Relaxed structures from a DFT study of the ligand transfer F* + Hacac → acac* + HF, which hands acac to a top Mg atom (originally bonded to 5 F) on MgF2(110)

They can include metastable forms and reference structures, such as a clean host or a free molecule. Learned potentials proposed many of the starting structures, and made any amorphous part.

A slab (C5F96H8Mg48O2), relaxed in r2SCAN+rVV10 with the first 40 atoms held:
159
Lattice="13.0206 0 0 6.5103 12.1487 0 0 0 27.5" pbc="T T F"
F 0.002 -0.001 6
F 6.512 -0.001 6
F 6.512 3.036 6
F 13.023 3.036 6
F 6.512 6.074 6
F 13.022 6.073 6
F 6.512 9.111 6
F 13.022 9.111 6
Mg 6.51 1.518 7.135
Mg 13.02 1.518 7.135
Mg 6.51 4.555 7.135
Mg 13.02 4.555 7.135
Mg 6.51 7.592 7.135
Mg 13.02 7.592 7.135
Mg 6.51 10.629 7.135
Mg 13.02 10.629 7.135
F 2.028 1.517 7.167
F 4.482 1.518 7.162
F 8.538 1.517 7.167
F 10.992 1.518 7.162
F 4.481 4.555 7.162
F 8.538 4.554 7.167
F 10.992 4.554 7.162
F 15.048 4.555 7.167
F 4.481 7.592 7.162
F 8.538 7.591 7.167
F 10.992 7.591 7.162
F 15.048 7.592 7.167
F 8.538 10.629 7.167
F 10.992 10.629 7.162
F 15.048 10.629 7.167
F 17.503 10.629 7.162
Mg 3.255 -0.001 7.346
Mg 9.765 -0.001 7.346
Mg 3.255 3.036 7.346
Mg 9.765 3.036 7.346
Mg 3.255 6.074 7.346
Mg 9.765 6.073 7.346
Mg 9.765 9.11 7.346
Mg 16.275 9.111 7.346
F 6.507 3.036 8.547
F 6.507 6.073 8.548
F 6.507 9.109 8.55
F 13.018 9.111 8.548
F 13.018 12.147 8.547
F 13.018 3.036 8.551
F 13.017 6.074 8.55
F 19.528 12.147 8.551
F 3.26 0.014 9.271
F 3.26 3.025 9.275
F 9.768 3.037 9.257
F 3.26 6.063 9.258
F 9.768 6.072 9.255
F 9.77 9.117 9.256
F 16.279 9.112 9.255
F 16.278 12.147 9.257
F 7.813 1.517 10.517
Mg 9.768 1.517 10.526
F 11.72 1.517 10.529
Mg 6.512 3.037 10.521
Mg 13.023 3.037 10.533
F 5.219 4.558 10.546
F 7.812 4.559 10.521
Mg 9.767 4.554 10.527
F 11.72 4.558 10.531
F 14.315 4.559 10.537
Mg 6.512 6.076 10.526
Mg 13.021 6.073 10.534
F 5.214 7.593 10.532
F 7.81 7.591 10.525
Mg 9.766 7.591 10.518
F 11.723 7.592 10.532
F 14.319 7.593 10.525
Mg 16.277 7.592 10.515
Mg 6.511 9.11 10.534
Mg 13.022 9.107 10.526
F 7.806 10.624 10.533
Mg 9.766 10.637 10.538
F 11.728 10.625 10.541
F 14.323 10.624 10.522
Mg 16.277 10.629 10.526
F 18.231 10.625 10.531
Mg 6.513 12.146 10.533
Mg 13.023 12.146 10.52
F 1.295 1.517 10.553
Mg 3.257 1.521 10.603
F 5.22 1.517 10.557
Mg 3.255 4.544 10.554
F 9.76 3.036 11.805
F 9.763 6.073 11.804
F 16.273 6.098 11.791
F 9.765 9.094 11.791
F 16.273 9.111 11.803
F 9.764 12.113 11.834
F 16.27 12.147 11.805
F 3.251 3.064 11.852
F 6.578 3.047 12.502
F 12.978 3.048 12.513
F 6.54 6.086 12.517
F 13.005 6.091 12.523
F 6.503 9.096 12.523
F 13.042 9.102 12.518
F 13.083 12.131 12.502
F 19.492 12.131 12.513
Mg 9.775 -0.001 13.712
F 4.526 1.51 13.725
Mg 9.775 3.034 13.712
Mg 9.773 6.07 13.711
Mg 16.266 6.079 13.692
Mg 9.756 9.103 13.692
Mg 16.284 9.112 13.71
F 2.006 1.508 13.786
Mg 3.257 3.051 13.834
F 4.506 4.602 13.847
Mg 9.771 12.135 13.787
Mg 6.506 1.517 13.876
F 8.54 1.516 13.928
F 10.994 1.517 13.908
Mg 13.033 1.518 13.904
Mg 6.514 4.554 13.882
F 8.543 4.551 13.923
F 10.994 4.555 13.914
Mg 13.03 4.557 13.931
F 15.031 4.599 13.854
F 4.482 7.591 13.911
Mg 6.509 7.586 13.937
F 8.537 7.578 13.923
F 10.991 7.594 13.91
Mg 13.018 7.597 13.938
F 15.046 7.607 13.923
Mg 6.519 10.627 13.931
F 8.528 10.593 13.871
F 11.009 10.591 13.879
Mg 13.027 10.628 13.885
F 15.054 10.631 13.922
F 17.505 10.627 13.914
F 0.012 0.005 15.063
F 6.475 0.001 15.05
F 6.471 3.033 15.05
F 13.033 3.029 15.062
F 6.498 6.047 15.079
F 13.006 6.081 15.081
F 6.501 9.103 15.081
F 13.002 9.136 15.08
H 2.984 1.347 15.816
O 3.234 0.354 15.928
O 3.311 2.814 15.885
H 5.202 4.636 16.543
H 11.616 10.654 16.499
C 4.179 2.801 16.819
C 4.18 0.367 16.872
C 4.677 4.101 17.338
C 11.14 11.187 17.326
C 4.623 1.569 17.363
H 3.819 4.708 17.637
H 10.275 10.604 17.653
H 5.37 1.572 18.142
H 11.857 11.272 18.138
H 5.353 3.976 18.181

A slab (C5F96H8Mg48O2), relaxed in r2SCAN+rVV10 with the first 40 atoms held:
159
Lattice="13.0206 0 0 6.5103 12.1487 0 0 0 27.5" pbc="T T F"
F 0.002 -0.001 6
F 6.512 -0.001 6
F 6.512 3.036 6
F 13.023 3.036 6
F 6.512 6.074 6
F 13.022 6.073 6
F 6.512 9.111 6
F 13.022 9.111 6
Mg 6.51 1.518 7.135
Mg 13.02 1.518 7.135
Mg 6.51 4.555 7.135
Mg 13.02 4.555 7.135
Mg 6.51 7.592 7.135
Mg 13.02 7.592 7.135
Mg 6.51 10.629 7.135
Mg 13.02 10.629 7.135
F 2.028 1.517 7.167
F 4.482 1.518 7.162
F 8.538 1.517 7.167
F 10.992 1.518 7.162
F 4.481 4.555 7.162
F 8.538 4.554 7.167
F 10.992 4.554 7.162
F 15.048 4.555 7.167
F 4.481 7.592 7.162
F 8.538 7.591 7.167
F 10.992 7.591 7.162
F 15.048 7.592 7.167
F 8.538 10.629 7.167
F 10.992 10.629 7.162
F 15.048 10.629 7.167
F 17.503 10.629 7.162
Mg 3.255 -0.001 7.346
Mg 9.765 -0.001 7.346
Mg 3.255 3.036 7.346
Mg 9.765 3.036 7.346
Mg 3.255 6.074 7.346
Mg 9.765 6.073 7.346
Mg 9.765 9.11 7.346
Mg 16.275 9.111 7.346
F 6.507 -0.001 8.547
F 6.507 3.036 8.547
F 6.507 6.073 8.548
F 6.507 9.109 8.55
F 13.018 9.111 8.548
F 13.018 3.036 8.551
F 13.017 6.075 8.55
F 19.528 12.147 8.55
F 3.26 0.014 9.271
F 3.26 3.025 9.275
F 9.768 3.037 9.257
F 3.259 6.063 9.257
F 9.768 6.072 9.255
F 9.77 9.117 9.256
F 16.278 9.112 9.255
F 16.278 12.147 9.257
F 7.813 1.517 10.517
Mg 9.768 1.517 10.525
F 11.72 1.517 10.529
Mg 6.512 3.037 10.522
Mg 13.023 3.037 10.534
F 5.218 4.558 10.546
F 7.813 4.56 10.521
Mg 9.767 4.555 10.527
F 11.72 4.558 10.531
F 14.315 4.559 10.537
Mg 6.512 6.076 10.526
Mg 13.021 6.074 10.534
F 5.214 7.593 10.532
F 7.81 7.592 10.525
Mg 9.767 7.591 10.518
F 11.723 7.593 10.532
F 14.319 7.594 10.526
Mg 16.277 7.592 10.515
Mg 6.511 9.111 10.533
Mg 13.022 9.108 10.527
F 7.806 10.625 10.533
Mg 9.765 10.638 10.538
F 11.728 10.626 10.542
F 14.323 10.624 10.522
Mg 16.277 10.629 10.526
F 18.23 10.626 10.531
Mg 6.512 12.147 10.533
Mg 13.023 12.147 10.521
F 1.295 1.517 10.553
Mg 3.257 1.521 10.604
F 5.22 1.517 10.558
Mg 3.255 4.544 10.554
F 9.76 -0.001 11.805
F 9.76 3.036 11.805
F 9.763 6.073 11.804
F 16.273 6.098 11.79
F 9.764 9.094 11.791
F 16.273 9.111 11.803
F 9.764 12.113 11.835
F 3.25 3.064 11.852
F 6.578 3.048 12.502
F 12.978 3.048 12.512
F 6.541 6.087 12.517
F 13.005 6.091 12.523
F 6.503 9.098 12.523
F 13.041 9.103 12.519
F 13.083 12.132 12.503
F 19.491 12.131 12.513
Mg 9.774 0 13.711
F 4.526 1.511 13.726
Mg 9.774 3.034 13.712
Mg 9.773 6.07 13.711
Mg 16.266 6.079 13.691
Mg 9.756 9.103 13.692
Mg 16.283 9.112 13.71
F 2.005 1.507 13.788
Mg 3.254 3.052 13.834
F 4.505 4.603 13.846
Mg 9.772 12.136 13.79
Mg 6.505 1.518 13.876
F 8.54 1.517 13.928
F 10.994 1.516 13.908
Mg 13.032 1.517 13.905
Mg 6.513 4.555 13.882
F 8.542 4.552 13.923
F 10.994 4.555 13.915
Mg 13.029 4.558 13.931
F 15.029 4.6 13.852
F 4.482 7.591 13.909
Mg 6.508 7.586 13.936
F 8.537 7.578 13.923
F 10.991 7.594 13.91
Mg 13.018 7.598 13.938
F 15.046 7.608 13.923
Mg 6.518 10.627 13.931
F 8.528 10.593 13.873
F 11.009 10.591 13.882
Mg 13.027 10.629 13.888
F 15.053 10.631 13.924
F 17.504 10.628 13.913
F 0.012 0.005 15.064
F 6.474 0.002 15.051
F 6.472 3.034 15.05
F 13.032 3.03 15.062
F 6.496 6.048 15.079
F 13.006 6.081 15.081
F 6.5 9.103 15.08
F 13.001 9.135 15.081
H 2.984 1.347 15.82
O 3.241 0.356 15.932
O 3.31 2.819 15.883
H 5.176 4.662 16.524
H 11.556 10.626 16.486
C 4.184 2.811 16.81
C 4.197 0.378 16.867
C 4.679 4.113 17.328
C 11.164 11.202 17.327
C 4.639 1.583 17.352
H 3.82 4.706 17.654
H 10.314 10.655 17.745
H 5.393 1.59 18.123
H 11.945 11.295 18.075
H 5.377 3.991 18.152

A slab (C5F96H8Mg48O2), relaxed in r2SCAN+rVV10 with the first 40 atoms held:
159
Lattice="13.0206 0 0 6.5103 12.1487 0 0 0 27.5" pbc="T T F"
F 0.002 -0.001 6
F 6.512 -0.001 6
F 6.512 3.036 6
F 13.023 3.036 6
F 6.512 6.074 6
F 13.022 6.073 6
F 6.512 9.111 6
F 13.022 9.111 6
Mg 6.51 1.518 7.135
Mg 13.02 1.518 7.135
Mg 6.51 4.555 7.135
Mg 13.02 4.555 7.135
Mg 6.51 7.592 7.135
Mg 13.02 7.592 7.135
Mg 6.51 10.629 7.135
Mg 13.02 10.629 7.135
F 2.028 1.517 7.167
F 4.482 1.518 7.162
F 8.538 1.517 7.167
F 10.992 1.518 7.162
F 4.481 4.555 7.162
F 8.538 4.554 7.167
F 10.992 4.554 7.162
F 15.048 4.555 7.167
F 4.481 7.592 7.162
F 8.538 7.591 7.167
F 10.992 7.591 7.162
F 15.048 7.592 7.167
F 8.538 10.629 7.167
F 10.992 10.629 7.162
F 15.048 10.629 7.167
F 17.503 10.629 7.162
Mg 3.255 -0.001 7.346
Mg 9.765 -0.001 7.346
Mg 3.255 3.036 7.346
Mg 9.765 3.036 7.346
Mg 3.255 6.074 7.346
Mg 9.765 6.073 7.346
Mg 9.765 9.11 7.346
Mg 16.275 9.111 7.346
F 6.512 3.036 8.549
F 13.02 3.038 8.549
F 6.511 9.111 8.549
F 13.02 9.108 8.547
F 13.024 12.145 8.55
F 6.513 6.073 8.55
F 13.02 6.074 8.55
F 6.513 12.146 8.551
F 3.25 0.007 9.258
F 9.759 0.001 9.255
F 3.248 3.047 9.275
F 9.761 3.036 9.258
F 9.763 6.075 9.257
F 16.262 6.056 9.27
F 9.763 9.11 9.256
F 16.266 9.104 9.254
F 1.292 1.516 10.548
F 5.22 1.509 10.534
F 7.811 1.516 10.532
Mg 9.765 1.519 10.529
F 11.716 1.51 10.511
Mg 6.505 3.036 10.528
Mg 13.014 3.03 10.524
F 5.216 4.556 10.548
F 7.809 4.558 10.533
Mg 9.761 4.555 10.525
F 11.715 4.557 10.519
Mg 6.505 6.075 10.531
Mg 13.012 6.073 10.524
F 5.212 7.595 10.522
F 7.809 7.596 10.533
Mg 9.76 7.592 10.525
F 11.716 7.596 10.52
Mg 16.273 7.581 10.533
Mg 6.503 9.11 10.533
Mg 13.013 9.115 10.52
F 7.805 10.622 10.541
Mg 9.763 10.628 10.519
F 11.721 10.631 10.519
F 14.317 10.625 10.534
Mg 16.275 10.631 10.516
F 18.231 10.631 10.521
Mg 6.511 12.145 10.535
Mg 13.022 12.147 10.532
Mg 3.257 1.526 10.557
Mg 3.252 4.546 10.611
F 14.303 4.557 10.572
F 14.305 7.595 10.558
F 9.766 0 11.805
F 3.277 3.002 11.847
F 9.777 3.041 11.81
F 3.276 6.114 11.825
F 9.77 6.075 11.806
F 9.777 9.104 11.809
F 16.292 9.125 11.784
F 9.764 12.118 11.792
F 6.559 3.028 12.507
F 12.911 3.007 12.501
F 6.548 6.101 12.515
F 12.907 6.095 12.522
F 6.488 9.107 12.527
F 12.963 9.136 12.512
F 13.045 12.128 12.522
F 19.497 12.134 12.523
F 14.976 4.535 13.597
Mg 3.245 0.005 13.696
Mg 9.773 3.041 13.718
Mg 9.733 6.078 13.71
Mg 9.754 9.115 13.717
Mg 16.27 9.105 13.681
Mg 16.271 12.147 13.713
F 4.506 1.468 13.812
Mg 3.252 3.038 13.844
Mg 13.021 4.536 13.843
F 4.512 4.583 13.752
Mg 16.246 6.042 13.779
F 15.002 7.627 13.773
F 2.001 1.484 13.851
Mg 6.501 1.521 13.906
F 8.536 1.521 13.914
F 10.984 1.518 13.94
Mg 13.023 1.517 13.937
F 8.534 4.549 13.906
Mg 6.491 4.558 13.886
Mg 6.483 7.591 13.94
F 8.526 7.602 13.912
Mg 13.004 7.622 13.857
Mg 6.5 10.629 13.933
F 8.529 10.627 13.9
F 10.985 10.623 13.94
Mg 13.013 10.639 13.943
F 15.042 10.626 13.91
F 17.49 10.625 13.919
F 10.99 4.588 13.958
F 4.457 7.603 13.951
F 10.983 7.58 13.964
F 13.03 3.071 15.049
F 6.512 0.014 15.088
F 6.497 3.048 15.058
F 6.505 6.057 15.072
F 13.185 6.091 15.078
F 6.511 9.109 15.083
F 13.042 9.09 15.072
F 19.513 12.147 15.082
H 14.597 6.072 15.716
O 3.419 3.205 15.818
O 15.574 5.837 15.789
C 4.006 3.542 16.851
H 4.963 1.636 17.017
C 16.075 5.852 17.045
H 16.227 7.94 17.367
C 3.821 4.833 17.491
C 4.914 2.581 17.552
H 5.916 3.016 17.589
C 15.75 7.069 17.83
H 14.671 7.249 17.81
H 4.291 4.964 18.457
H 4.58 2.428 18.582
H 16.083 6.989 18.861

A slab (C5F95H7Mg48O2), relaxed in r2SCAN+rVV10 with the first 40 atoms held:
157
Lattice="13.0206 0 0 6.5103 12.1487 0 0 0 27.5" pbc="T T F"
F 0.002 -0.001 6
F 6.512 -0.001 6
F 6.512 3.036 6
F 13.023 3.036 6
F 6.512 6.074 6
F 13.022 6.073 6
F 6.512 9.111 6
F 13.022 9.111 6
Mg 6.51 1.518 7.135
Mg 13.02 1.518 7.135
Mg 6.51 4.555 7.135
Mg 13.02 4.555 7.135
Mg 6.51 7.592 7.135
Mg 13.02 7.592 7.135
Mg 6.51 10.629 7.135
Mg 13.02 10.629 7.135
F 2.028 1.517 7.167
F 4.482 1.518 7.162
F 8.538 1.517 7.167
F 10.992 1.518 7.162
F 4.481 4.555 7.162
F 8.538 4.554 7.167
F 10.992 4.554 7.162
F 15.048 4.555 7.167
F 4.481 7.592 7.162
F 8.538 7.591 7.167
F 10.992 7.591 7.162
F 15.048 7.592 7.167
F 8.538 10.629 7.167
F 10.992 10.629 7.162
F 15.048 10.629 7.167
F 17.503 10.629 7.162
Mg 3.255 -0.001 7.346
Mg 9.765 -0.001 7.346
Mg 3.255 3.036 7.346
Mg 9.765 3.036 7.346
Mg 3.255 6.074 7.346
Mg 9.765 6.073 7.346
Mg 9.765 9.11 7.346
Mg 16.275 9.111 7.346
F 6.508 0.001 8.543
F 6.509 3.038 8.547
F 13.015 3.051 8.532
F 6.51 6.075 8.546
F 6.508 9.108 8.544
F 13.014 9.096 8.531
F 6.507 12.143 8.544
F 13.015 6.075 8.558
F 3.26 0.015 9.258
F 9.79 3.041 9.26
F 3.241 3.06 9.283
F 9.803 6.075 9.26
F 16.248 6.059 9.284
F 9.791 9.105 9.258
F 16.261 9.087 9.261
F 16.277 12.147 9.253
Mg 6.513 0.017 10.527
F 1.293 1.495 10.502
F 5.218 1.525 10.542
F 7.819 1.525 10.509
Mg 9.768 1.514 10.532
F 11.717 1.494 10.484
Mg 6.512 3.045 10.53
Mg 13.024 3.001 10.474
F 7.825 4.558 10.499
Mg 9.77 4.552 10.53
Mg 6.515 6.073 10.526
Mg 13.026 6.074 10.522
F 5.218 7.592 10.542
F 7.823 7.595 10.504
Mg 9.769 7.596 10.529
Mg 6.513 9.104 10.525
Mg 13.021 9.145 10.472
F 7.814 10.615 10.511
Mg 9.767 10.636 10.519
F 11.722 10.646 10.491
F 14.319 10.645 10.486
Mg 16.276 10.626 10.518
F 18.231 10.616 10.522
Mg 6.512 12.129 10.531
Mg 3.256 1.534 10.574
Mg 3.257 4.553 10.649
F 5.22 4.561 10.554
F 11.736 4.562 10.577
F 14.288 4.555 10.607
F 11.738 7.591 10.581
F 14.29 7.598 10.591
Mg 16.276 7.576 10.576
F 9.796 3.041 11.818
F 9.78 6.077 11.806
F 9.797 9.106 11.813
F 16.239 9.142 11.798
F 9.758 12.115 11.796
F 16.273 12.144 11.804
F 3.216 3.004 11.867
F 16.244 6.107 11.859
F 12.936 2.897 12.429
F 12.981 9.246 12.442
F 6.556 -0.001 12.514
F 6.612 3.034 12.497
F 6.63 6.089 12.493
F 6.564 9.118 12.504
F 19.507 12.108 12.518
F 12.944 6.09 12.663
Mg 13.035 4.368 13.65
F 4.54 4.557 13.64
Mg 3.251 0.027 13.71
Mg 9.778 3.025 13.734
F 14.941 4.587 13.707
Mg 9.731 6.076 13.707
F 4.509 7.634 13.747
Mg 13.028 7.777 13.67
Mg 9.775 9.13 13.727
Mg 16.272 9.083 13.715
Mg 16.277 12.13 13.717
F 1.987 1.483 13.832
F 4.518 1.478 13.778
F 14.962 7.615 13.803
Mg 13.03 1.449 13.949
Mg 6.504 1.545 13.907
F 8.551 1.508 13.91
F 10.997 1.502 13.919
Mg 3.259 3.061 13.906
F 8.573 4.542 13.929
Mg 6.492 4.557 13.903
F 11.045 4.606 13.928
Mg 3.282 6.047 13.888
Mg 6.502 7.587 13.89
F 8.572 7.615 13.92
F 11.044 7.557 13.942
Mg 6.509 10.6 13.934
F 8.545 10.632 13.918
F 11.001 10.639 13.921
F 15.039 10.616 13.932
F 17.497 10.611 13.897
Mg 13.021 10.701 13.953
F 12.967 3.063 14.986
F 6.531 6.081 15.037
F 12.991 9.089 15.008
F 6.517 0.047 15.094
F 6.526 3.049 15.055
F 6.509 9.08 15.067
F 19.501 12.102 15.094
O 3.32 3.18 15.813
O 16.277 6.101 15.804
C 3.969 3.395 16.877
C 3.932 5.909 16.864
H 5.153 7.64 16.93
H 5.242 1.708 16.997
C 4.258 4.662 17.408
C 4.465 2.178 17.607
C 4.409 7.15 17.567
H 3.646 1.463 17.71
H 16.592 7.841 17.689
H 4.827 4.676 18.327
H 4.858 6.947 18.536
H 4.877 2.405 18.588
